Relaxed surfaces of Hf5Te3 (P63/mcm)

Miller indices refer to the conventional cell with roughly a = 8.4 Å, c = 5.8 Å. A slab's termination, or an adsorbate's site, needn't be the most stable one. Unless it was free, the lattice is the bulk crystal's, which may come from another functional.

A (11-21) slab (40 Hf and 24 Te atoms), relaxed in r2SCAN with the first 26 atoms held:
64
Lattice="10.1451 0 0 -0.3472 10.1392 0 0 0 28.5852" pbc="T T F"
Hf 9.576 9.91 11.685
Te 7.67 1.461 12.154
Te 1.198 7.716 12.154
Te 1.78 1.842 12.549
Hf 4.725 1.391 12.604
Hf 1.228 4.77 12.604
Te 4.173 4.318 12.659
Te 8.428 4.699 13.053
Te 4.408 8.584 13.053
Hf 6.175 6.39 13.523
Hf 9.673 2.252 14.255
Hf 6.301 3.02 14.293
Hf 2.803 6.4 14.293
Hf 9.576 7.169 14.33
Hf 1.919 9.744 14.255
Hf 6.837 9.816 14.33
Hf 2.929 3.031 15.062
Te 4.696 0.837 15.532
Te 0.676 4.721 15.532
Te 4.931 5.102 15.926
Hf 7.876 4.65 15.981
Te 7.323 7.578 16.036
Hf 4.378 8.03 15.981
Te 7.906 1.705 16.431
Te 1.433 7.959 16.431
Hf 9.325 9.65 16.901
Te 7.627 2.58 6.535
Hf 5.481 3.827 8.075
Hf 3.233 5.791 8.227
Te 3.86 8.492 8.515
Hf 8.217 4.463 8.582
Te 8.279 8.62 8.851
Te 1.074 1.158 9.058
Hf 7.996 1.47 9.284
Te 0.692 5.244 9.29
Hf 6.143 6.52 9.306
Hf 1.06 8.157 9.346
Te 5.126 1.482 9.666
Hf 3.012 3.491 10.097
Hf 9.758 3.05 10.93
Hf 6.53 3.864 10.933
Hf 2.712 9.9 10.909
Hf 3.65 6.638 10.979
Hf 8.761 6.632 11.053
Hf 6.656 8.842 11.355
Hf 2.448 0.579 17.23
Hf 0.343 2.789 17.532
Hf 5.454 2.782 17.606
Hf 2.573 5.557 17.652
Hf 9.491 6.371 17.656
Hf 6.045 9.66 17.677
Hf 6.092 5.93 18.488
Te 3.978 7.938 18.92
Hf 8.044 1.263 19.239
Hf 2.961 2.901 19.28
Te 8.412 4.177 19.295
Hf 1.108 7.951 19.301
Te 8.03 8.263 19.527
Te 0.825 0.801 19.734
Hf 0.887 4.958 20.003
Te 5.243 0.929 20.071
Hf 5.871 3.63 20.358
Hf 3.623 5.594 20.51
Te 1.476 6.841 22.05

A (10-12) slab (40 Hf and 24 Te atoms), relaxed in r2SCAN with the first 28 atoms held:
64
Lattice="8.424 0 0 0 15.6477 0 0 0 24.9269" pbc="T T F"
Hf 7.324 4.329 10.457
Hf 5.312 12.153 10.457
Hf 0 7.599 10.706
Hf 4.212 15.423 10.706
Hf 2.199 2.553 11.146
Te 5.197 2.553 11.146
Hf 2.013 10.377 11.146
Te 7.439 10.377 11.146
Hf 4.212 5.331 11.585
Hf 0 13.155 11.585
Hf 7.324 0.777 11.834
Hf 5.312 8.601 11.834
Te 2.598 7.771 12.155
Te 1.614 15.595 12.155
Te 6.81 6.181 12.771
Te 5.826 14.004 12.771
Hf 1.1 5.35 13.093
Hf 3.112 13.174 13.093
Hf 4.212 0.796 13.342
Hf 0 8.62 13.342
Te 3.227 3.574 13.781
Hf 6.225 3.574 13.781
Te 0.985 11.398 13.781
Hf 6.411 11.398 13.781
Hf 4.212 6.352 14.221
Hf 0 14.176 14.221
Hf 1.1 1.798 14.469
Hf 3.112 9.622 14.469
Te 4.954 6.768 7.294
Te 7.682 14.591 7.294
Te 6.897 3.612 7.36
Te 5.739 11.435 7.36
Te 3.477 1.219 8.072
Te 0.735 9.043 8.072
Hf 7.711 6.29 8.247
Hf 4.925 14.114 8.247
Hf 0.936 2.743 8.541
Hf 3.276 10.567 8.541
Hf 4.455 4.262 8.86
Hf 8.181 12.086 8.86
Hf 6.661 1.179 8.974
Hf 5.975 9.003 8.974
Hf 3.263 7.791 9.416
Hf 0.949 15.615 9.416
Te 1.681 5.227 9.794
Te 2.531 13.051 9.794
Te 6.743 0.9 15.133
Te 5.893 8.724 15.133
Hf 7.475 6.16 15.511
Hf 5.161 13.984 15.511
Hf 1.763 4.949 15.952
Hf 2.449 12.772 15.952
Hf 3.969 1.865 16.067
Hf 0.243 9.689 16.067
Hf 7.488 3.384 16.386
Hf 5.148 11.208 16.386
Hf 3.499 7.661 16.68
Hf 0.713 15.485 16.68
Te 4.947 4.908 16.854
Te 7.689 12.732 16.854
Te 1.527 2.516 17.567
Te 0.742 7.184 17.633
Te 2.685 10.34 17.567
Te 3.47 15.008 17.633
